Relaxed structures from a DFT study of the reaction O-SiMe3* + H2O → O-H* + SiMe3(OH) (inhibitor's displacement; following O-H* + SiMe3(NMe2) → O-SiMe3* + HNMe2; the grafted Si is bonded to one O of the surface) on hydroxylated α-Al2O3(0001), with 15.3 bridging OH per nm²

They can include metastable forms and reference structures, such as a clean host or a free molecule. Learned potentials proposed many of the starting structures, and made any amorphous part.

A slab (Al49C3H31O85Si), relaxed in r2SCAN+rVV10 with the first 35 atoms held:
169
Lattice="12.5758 0 0 -6.2879 10.891 0 0 0 25" pbc="T T F"
Al 0.001 0 6
Al 8.085 1.556 6
Al 3.594 3.112 6
Al -0.897 4.668 6
Al 7.187 6.224 6
Al 2.696 7.78 6
Al -1.796 9.335 6
O 11.002 0.59 6.137
O 1.299 1.069 6.137
O 3.871 1.453 6.137
O 6.511 2.146 6.137
O 9.383 2.625 6.137
O -0.621 3.009 6.137
O 2.019 3.702 6.137
O 4.892 4.181 6.137
O 7.464 4.565 6.137
O -2.472 5.258 6.137
O 0.401 5.737 6.137
O 2.972 6.121 6.137
O 5.612 6.814 6.137
O -4.091 7.293 6.137
O -1.519 7.677 6.137
O 1.121 8.369 6.137
O 3.994 8.848 6.137
O 6.565 9.233 6.137
O -3.37 9.925 6.137
O -0.498 10.404 6.137
O 2.074 10.788 6.137
Al 5.39 1.038 7.002
Al 0.899 2.594 7.002
Al 8.984 4.149 7.002
Al 4.492 5.705 7.002
Al 0.001 7.261 7.002
Al -4.49 8.817 7.002
Al 3.594 10.373 7.002
Al 2.696 0.518 7.279
Al 10.78 2.075 7.28
Al 6.289 3.631 7.279
Al 1.797 5.189 7.283
Al -2.694 6.742 7.282
Al 5.39 8.298 7.281
Al 0.899 9.854 7.282
O 4.278 0.063 8.278
O 6.789 0.559 8.277
O 9.599 0.934 8.276
O -0.215 1.625 8.281
O 2.298 2.115 8.273
O 5.107 2.487 8.274
O 7.87 3.176 8.278
O 10.383 3.672 8.28
O 0.615 4.049 8.282
O 3.374 4.737 8.283
O 5.889 5.227 8.27
O 8.702 5.599 8.277
O -1.11 6.287 8.289
O 1.4 6.782 8.287
O 4.201 7.153 8.286
O 6.969 7.846 8.275
O -3.09 8.337 8.276
O -0.282 8.709 8.285
O 2.475 9.401 8.284
O 4.992 9.896 8.276
O -4.774 10.269 8.275
Al 0.003 0 9.148
Al 8.088 1.556 9.148
Al 3.596 3.11 9.142
Al 7.184 6.221 9.144
Al -0.897 4.664 9.153
Al 2.693 7.783 9.165
Al -1.795 9.333 9.152
Al 5.392 1.032 9.608
Al 0.9 2.595 9.61
Al 8.981 4.155 9.612
Al 4.483 5.705 9.614
Al -0.001 7.26 9.621
Al -4.492 8.817 9.606
Al 3.592 10.375 9.611
O 4.713 4.066 10.446
O 7.455 4.785 10.449
O 8.29 7.184 10.447
O 8.361 0.129 10.455
O 11.186 0.484 10.466
O 1.114 0.966 10.463
O 3.872 1.666 10.456
O 6.697 2.031 10.463
O 9.201 2.527 10.466
O -0.617 3.241 10.465
O 2.205 3.582 10.459
O -2.28 5.15 10.477
O 0.231 5.647 10.508
O 2.958 6.346 10.501
O 5.794 6.7 10.454
O -1.524 7.892 10.476
O 1.301 8.243 10.493
O 3.809 8.741 10.457
O 6.567 9.462 10.454
O -3.182 9.816 10.455
O -0.68 10.294 10.467
Al 2.697 0.508 11.382
Al 10.783 2.082 11.385
Al 6.29 3.628 11.377
Al 1.822 5.172 11.419
Al -2.723 6.742 11.394
Al 5.399 8.307 11.37
Al 0.907 9.855 11.382
Al 12.556 0.027 11.719
Al 8.063 1.581 11.72
Al 3.584 3.105 11.698
Al -0.906 4.693 11.723
Al 7.153 6.241 11.711
Al -1.817 9.345 11.724
Al 2.685 7.793 11.755
O 8.683 5.766 12.549
O 4.261 7.341 12.544
O 6.942 0.443 12.611
H 4.824 0.595 12.649
O 9.608 1.114 12.566
O -0.416 1.552 12.624
O 2.453 1.993 12.605
H 0.347 2.154 12.639
O 5.12 2.643 12.557
O 7.661 3.104 12.62
O -2.025 3.569 12.624
H 8.404 3.731 12.644
O 0.64 4.231 12.571
O 3.196 4.624 12.568
O 6.029 5.108 12.603
H 3.944 5.24 12.62
O 6.769 7.773 12.607
O -2.975 8.234 12.563
H 7.534 8.373 12.62
O -0.274 8.869 12.586
O 2.293 9.355 12.574
O 5.145 9.791 12.602
H 3.047 9.968 12.6
O -4.769 10.44 12.564
O -2.215 10.868 12.627
O -1.317 6.215 12.651
H -0.609 6.885 12.653
O 1.685 6.699 12.851
H 7.35 0.161 13.433
H 2.854 1.705 13.428
H -1.619 3.251 13.434
H 6.435 4.825 13.426
H 5.54 9.492 13.425
H 9.767 1.363 13.476
H 5.276 2.917 13.461
H 0.823 4.426 13.488
H 8.79 5.988 13.483
H 4.491 7.52 13.454
H -2.865 8.047 13.5
H -0.171 9.198 13.48
H -4.606 10.698 13.471
H -2.077 6.314 14.208
Si 1.894 6.686 14.492
H 4.24 5.768 14.776
O -2.768 6.586 14.865
H 3.162 8.825 14.945
H -0.14 5.211 15.031
H 3.032 4.533 15.073
H 1.436 9.094 15.056
C 3.251 5.594 15.203
H -0.409 6.928 15.327
C 2.224 8.368 15.263
C 0.334 6.13 15.381
H -2.48 6.256 15.718
H 3.304 5.808 16.276
H 2.267 8.219 16.347
H 0.59 5.989 16.435

A slab (Al49C3H31O85Si), relaxed in r2SCAN+rVV10 with the first 35 atoms held:
169
Lattice="12.5758 0 0 -6.2879 10.891 0 0 0 25" pbc="T T F"
Al 0.001 0 6
Al 8.085 1.556 6
Al 3.594 3.112 6
Al -0.897 4.668 6
Al 7.187 6.224 6
Al 2.696 7.78 6
Al -1.796 9.335 6
O 11.002 0.59 6.137
O 1.299 1.069 6.137
O 3.871 1.453 6.137
O 6.511 2.146 6.137
O 9.383 2.625 6.137
O -0.621 3.009 6.137
O 2.019 3.702 6.137
O 4.892 4.181 6.137
O 7.464 4.565 6.137
O -2.472 5.258 6.137
O 0.401 5.737 6.137
O 2.972 6.121 6.137
O 5.612 6.814 6.137
O -4.091 7.293 6.137
O -1.519 7.677 6.137
O 1.121 8.369 6.137
O 3.994 8.848 6.137
O 6.565 9.233 6.137
O -3.37 9.925 6.137
O -0.498 10.404 6.137
O 2.074 10.788 6.137
Al 5.39 1.038 7.002
Al 0.899 2.594 7.002
Al 8.984 4.149 7.002
Al 4.492 5.705 7.002
Al 0.001 7.261 7.002
Al -4.49 8.817 7.002
Al 3.594 10.373 7.002
Al 2.696 0.519 7.279
Al 10.78 2.074 7.28
Al 6.289 3.631 7.28
Al 1.799 5.189 7.283
Al -2.695 6.742 7.281
Al 5.39 8.298 7.282
Al 0.899 9.854 7.281
O 4.278 0.065 8.277
O 6.79 0.56 8.277
O 9.598 0.933 8.278
O -0.215 1.622 8.278
O 2.299 2.115 8.275
O 5.107 2.489 8.278
O 7.87 3.177 8.28
O 10.382 3.673 8.277
O 0.617 4.048 8.28
O 3.376 4.736 8.285
O 5.89 5.225 8.272
O 8.701 5.6 8.279
O -1.111 6.287 8.284
O 1.4 6.783 8.285
O 4.201 7.153 8.288
O 6.97 7.845 8.275
O -3.09 8.338 8.275
O -0.281 8.71 8.283
O 2.475 9.401 8.283
O 4.991 9.894 8.277
O -4.774 10.269 8.275
Al 0.002 0 9.148
Al 3.596 3.11 9.148
Al -0.896 4.665 9.145
Al 7.184 6.221 9.148
Al -1.794 9.335 9.149
Al 8.087 1.556 9.151
Al 2.693 7.783 9.165
Al 5.392 1.035 9.609
Al 0.901 2.594 9.609
Al 8.982 4.153 9.612
Al 4.484 5.706 9.616
Al -0.001 7.261 9.616
Al -4.491 8.817 9.607
Al 3.591 10.372 9.611
O -0.626 3.234 10.448
O 8.363 0.122 10.464
O 11.186 0.48 10.465
O 1.113 0.967 10.464
O 3.874 1.671 10.461
O 6.698 2.033 10.467
O 9.2 2.524 10.466
O 2.214 3.583 10.46
O 4.711 4.074 10.463
O 7.463 4.785 10.46
O -2.282 5.15 10.475
O 0.228 5.643 10.49
O 2.951 6.338 10.498
O 5.803 6.698 10.45
O 8.295 7.184 10.453
O -1.526 7.892 10.466
O 1.304 8.245 10.492
O 3.801 8.741 10.458
O 6.566 9.46 10.454
O -3.184 9.818 10.455
O -0.681 10.297 10.461
Al 2.697 0.513 11.382
Al 10.782 2.076 11.381
Al 6.295 3.63 11.384
Al 1.815 5.168 11.413
Al -2.715 6.745 11.391
Al 5.396 8.301 11.366
Al 0.905 9.852 11.388
Al 12.553 0.02 11.721
Al 8.065 1.578 11.723
Al 3.584 3.115 11.714
Al -0.906 4.683 11.706
Al 7.163 6.243 11.719
Al -1.82 9.351 11.716
Al 2.677 7.783 11.757
O 0.641 4.199 12.512
O 4.259 7.321 12.504
O -0.275 8.874 12.549
O 6.942 0.44 12.609
H 4.826 0.594 12.646
O 9.61 1.112 12.568
O -0.418 1.548 12.621
O 2.454 1.995 12.613
H 0.345 2.151 12.625
O 5.124 2.647 12.564
O 7.666 3.1 12.627
O -2.024 3.569 12.619
O 3.184 4.628 12.623
O 6.042 5.11 12.615
H 3.928 5.252 12.641
O 8.701 5.777 12.569
O -1.283 6.217 12.633
H -0.577 6.889 12.592
O 6.767 7.773 12.61
O -2.96 8.231 12.571
H 7.527 8.379 12.628
O 2.289 9.326 12.628
O 5.137 9.783 12.598
H 3.052 9.929 12.642
O -4.768 10.439 12.563
O -2.216 10.871 12.625
H 8.414 3.72 12.652
O 1.633 6.684 12.822
H 7.326 0.162 13.443
H 2.864 1.694 13.428
H -1.619 3.255 13.431
H 0.852 4.309 13.436
H 6.459 4.823 13.431
H 4.494 7.421 13.423
H 5.513 9.476 13.426
H 9.771 1.368 13.475
H 5.288 2.911 13.468
H 8.83 6.006 13.496
H -2.809 8.04 13.502
H -0.162 9.149 13.459
H -4.607 10.691 13.472
H -1.907 6.334 14.176
Si 1.682 6.672 14.47
H 4.092 6.041 14.88
O -2.531 6.61 14.9
H -0.109 4.943 15.014
H 1.144 9.049 14.954
H 1.518 4.224 15.131
H -0.339 8.057 15.094
H 3.823 7.783 15.172
C 0.933 5.137 15.282
C 3.386 6.783 15.259
C 0.738 8.085 15.271
H -2.139 6.347 15.735
H 3.263 6.599 16.33
H 0.951 5.332 16.358
H 0.885 8.015 16.354

A slab (Al49H21O84), relaxed in r2SCAN+rVV10 with the first 35 atoms held:
154
Lattice="12.5758 0 0 -6.2879 10.891 0 0 0 25" pbc="T T F"
Al 0.001 0 6
Al 8.085 1.556 6
Al 3.594 3.112 6
Al -0.897 4.668 6
Al 7.187 6.224 6
Al 2.696 7.78 6
Al -1.796 9.335 6
O 11.002 0.59 6.137
O 1.299 1.069 6.137
O 3.871 1.453 6.137
O 6.511 2.146 6.137
O 9.383 2.625 6.137
O -0.621 3.009 6.137
O 2.019 3.702 6.137
O 4.892 4.181 6.137
O 7.464 4.565 6.137
O -2.472 5.258 6.137
O 0.401 5.737 6.137
O 2.972 6.121 6.137
O 5.612 6.814 6.137
O -4.091 7.293 6.137
O -1.519 7.677 6.137
O 1.121 8.369 6.137
O 3.994 8.848 6.137
O 6.565 9.233 6.137
O -3.37 9.925 6.137
O -0.498 10.404 6.137
O 2.074 10.788 6.137
Al 5.39 1.038 7.002
Al 0.899 2.594 7.002
Al 8.984 4.149 7.002
Al 4.492 5.705 7.002
Al 0.001 7.261 7.002
Al -4.49 8.817 7.002
Al 3.594 10.373 7.002
Al 2.695 0.519 7.281
Al 10.78 2.075 7.281
Al 6.289 3.631 7.28
Al 1.798 5.187 7.281
Al -2.694 6.743 7.281
Al 5.39 8.298 7.281
Al 0.899 9.854 7.281
O 4.275 0.065 8.281
O 6.789 0.559 8.278
O 9.598 0.933 8.278
O -0.216 1.621 8.281
O 2.297 2.115 8.278
O 5.106 2.489 8.278
O 7.868 3.177 8.28
O 10.382 3.671 8.278
O 0.615 4.045 8.279
O 3.377 4.733 8.28
O 5.89 5.227 8.278
O 8.7 5.6 8.279
O -1.114 6.289 8.28
O 1.399 6.783 8.278
O 4.208 7.156 8.279
O 6.97 7.845 8.28
O -3.092 8.339 8.278
O -0.283 8.712 8.279
O 2.479 9.401 8.281
O 4.992 9.894 8.278
O -4.775 10.268 8.279
Al 8.086 1.555 9.151
Al 3.595 3.111 9.15
Al -0.896 4.667 9.151
Al 7.188 6.222 9.151
Al 2.696 7.778 9.151
Al -1.795 9.334 9.151
Al -6.287 10.89 9.151
Al 5.387 1.038 9.611
Al 0.896 2.594 9.611
Al 8.981 4.15 9.611
Al 4.489 5.706 9.611
Al -0.002 7.262 9.611
Al -4.493 8.818 9.611
Al 3.59 10.373 9.611
O 8.36 0.121 10.463
O 11.186 0.478 10.468
O 1.112 0.965 10.466
O 3.869 1.677 10.463
O 6.694 2.034 10.468
O 9.197 2.52 10.466
O -0.623 3.233 10.463
O 2.203 3.59 10.468
O 4.705 4.077 10.465
O 7.462 4.789 10.463
O -2.288 5.146 10.468
O 0.214 5.632 10.466
O 2.97 6.344 10.463
O 5.796 6.702 10.467
O 8.298 7.188 10.466
O -1.521 7.9 10.463
O 1.305 8.257 10.468
O 3.807 8.744 10.466
O 6.564 9.456 10.463
O -3.187 9.813 10.468
O -0.684 10.3 10.466
Al 2.696 0.518 11.386
Al 10.781 2.073 11.386
Al 6.289 3.63 11.386
Al 1.798 5.185 11.386
Al -2.693 6.741 11.386
Al 5.391 8.297 11.386
Al 0.899 9.853 11.387
Al 12.554 0.02 11.722
Al 8.062 1.576 11.721
Al 3.571 3.132 11.722
Al -0.92 4.688 11.722
Al 7.164 6.244 11.722
Al 2.673 7.8 11.722
Al -1.819 9.356 11.722
O 6.938 0.443 12.609
H 4.823 0.6 12.649
O 9.603 1.099 12.568
O -0.423 1.541 12.628
O 2.447 1.999 12.61
O 5.112 2.656 12.567
O 7.662 3.097 12.628
O -2.044 3.554 12.61
H 8.415 3.712 12.649
O 0.621 4.211 12.568
O 3.17 4.654 12.628
O 6.041 5.11 12.61
H 3.923 5.269 12.648
O 8.705 5.767 12.568
O -1.321 6.209 12.628
O 1.549 6.666 12.61
H -0.568 6.824 12.649
O 4.214 7.322 12.567
O 6.763 7.765 12.628
O -2.943 8.222 12.61
H 7.516 8.38 12.65
O -0.278 8.878 12.567
O 2.272 9.321 12.628
O 5.142 9.778 12.61
H 3.024 9.936 12.65
O -4.769 10.435 12.568
O -2.219 10.877 12.628
H 0.33 2.156 12.65
H 7.332 0.159 13.437
H 2.847 1.712 13.434
H -1.645 3.267 13.434
H 6.441 4.823 13.434
H 1.948 6.38 13.435
H -2.543 7.935 13.435
H 5.539 9.492 13.436
H 9.769 1.363 13.472
H 5.278 2.919 13.472
H 0.787 4.475 13.472
H 8.871 6.03 13.472
H 4.382 7.58 13.473
H -0.11 9.137 13.473
H -4.602 10.696 13.473

A slab (Al49H21O84), relaxed in r2SCAN+rVV10 with the first 35 atoms held:
154
Lattice="12.5758 0 0 -6.2879 10.891 0 0 0 25" pbc="T T F"
Al 0.001 0 6
Al 8.085 1.556 6
Al 3.594 3.112 6
Al -0.897 4.668 6
Al 7.187 6.224 6
Al 2.696 7.78 6
Al -1.796 9.335 6
O 11.002 0.59 6.137
O 1.299 1.069 6.137
O 3.871 1.453 6.137
O 6.511 2.146 6.137
O 9.383 2.625 6.137
O -0.621 3.009 6.137
O 2.019 3.702 6.137
O 4.892 4.181 6.137
O 7.464 4.565 6.137
O -2.472 5.258 6.137
O 0.401 5.737 6.137
O 2.972 6.121 6.137
O 5.612 6.814 6.137
O -4.091 7.293 6.137
O -1.519 7.677 6.137
O 1.121 8.369 6.137
O 3.994 8.848 6.137
O 6.565 9.233 6.137
O -3.37 9.925 6.137
O -0.498 10.404 6.137
O 2.074 10.788 6.137
Al 5.39 1.038 7.002
Al 0.899 2.594 7.002
Al 8.984 4.149 7.002
Al 4.492 5.705 7.002
Al 0.001 7.261 7.002
Al -4.49 8.817 7.002
Al 3.594 10.373 7.002
Al 2.695 0.521 7.281
Al 10.781 2.075 7.281
Al 6.288 3.631 7.281
Al 1.797 5.187 7.282
Al -2.695 6.741 7.28
Al 5.39 8.299 7.281
Al 0.9 9.854 7.28
O 4.277 0.064 8.283
O 6.788 0.556 8.28
O 9.599 0.933 8.278
O -0.215 1.625 8.282
O 2.298 2.117 8.278
O 5.106 2.486 8.278
O 7.868 3.175 8.28
O 10.381 3.67 8.279
O 0.613 4.048 8.281
O 3.376 4.733 8.279
O 5.889 5.226 8.275
O 8.698 5.6 8.278
O -1.116 6.29 8.282
O 1.397 6.783 8.279
O 4.207 7.157 8.277
O 6.97 7.846 8.278
O -3.092 8.337 8.279
O -0.286 8.711 8.281
O 2.48 9.4 8.28
O 4.995 9.897 8.278
O -4.772 10.269 8.278
Al 8.088 1.553 9.149
Al 7.184 6.221 9.148
Al -1.797 9.332 9.147
Al 0.006 0.004 9.152
Al 3.594 3.112 9.153
Al -0.899 4.667 9.155
Al 2.697 7.777 9.152
Al 5.386 1.036 9.612
Al 0.899 2.601 9.617
Al 8.975 4.147 9.611
Al 4.487 5.704 9.612
Al -0.001 7.26 9.608
Al -4.495 8.82 9.608
Al 3.601 10.374 9.609
O 8.367 0.122 10.458
O 11.189 0.483 10.469
O 1.116 0.967 10.466
O 3.869 1.673 10.464
O 6.694 2.026 10.47
O 9.195 2.52 10.467
O -0.619 3.24 10.473
O 2.198 3.597 10.472
O 4.707 4.072 10.458
O 7.454 4.784 10.46
O -2.294 5.143 10.466
O 0.203 5.643 10.479
O 2.973 6.345 10.463
O 5.796 6.703 10.461
O 8.289 7.185 10.457
O -1.523 7.891 10.476
O 1.306 8.262 10.462
O 3.818 8.744 10.462
O 6.569 9.462 10.462
O -3.182 9.813 10.463
O -0.678 10.289 10.476
Al 2.7 0.518 11.391
Al 10.781 2.079 11.391
Al 6.283 3.623 11.386
Al 1.793 5.204 11.421
Al -2.73 6.726 11.375
Al 5.407 8.306 11.389
Al 0.923 9.849 11.363
Al -0.017 0.029 11.725
Al 8.06 1.572 11.721
Al 3.567 3.142 11.721
Al -0.919 4.696 11.729
Al 7.14 6.238 11.721
Al 2.722 7.788 11.724
Al -1.818 9.345 11.712
O 4.256 7.32 12.548
O 6.943 0.414 12.609
O 9.601 1.1 12.57
O -0.422 1.549 12.63
O 2.448 1.997 12.603
O 5.107 2.647 12.566
O 7.654 3.088 12.629
O -2.046 3.559 12.611
H 8.407 3.704 12.649
O 0.61 4.259 12.607
O 3.163 4.654 12.613
O 6.028 5.101 12.61
O 8.675 5.754 12.557
O 1.617 6.685 12.64
O 6.775 7.77 12.621
O -2.968 8.228 12.585
H 7.539 8.372 12.633
O -0.273 8.817 12.604
O 2.281 9.316 12.608
O 5.145 9.787 12.604
H 3.03 9.935 12.644
O -4.765 10.441 12.57
O -2.205 10.859 12.632
H 4.823 0.598 12.653
H 0.329 2.167 12.666
H 3.892 5.29 12.682
O -1.404 6.191 12.653
H -0.803 6.94 12.724
H 0.82 7.219 12.72
H 7.369 0.137 13.424
H 2.822 1.743 13.45
H -1.64 3.281 13.436
H 6.432 4.82 13.435
H 5.519 9.495 13.438
H 9.769 1.364 13.474
H 5.266 2.924 13.468
H 0.815 4.646 13.461
H 8.874 5.977 13.465
H 4.38 7.497 13.48
H -2.678 7.983 13.465
H -0.151 9.211 13.471
H -4.606 10.709 13.474
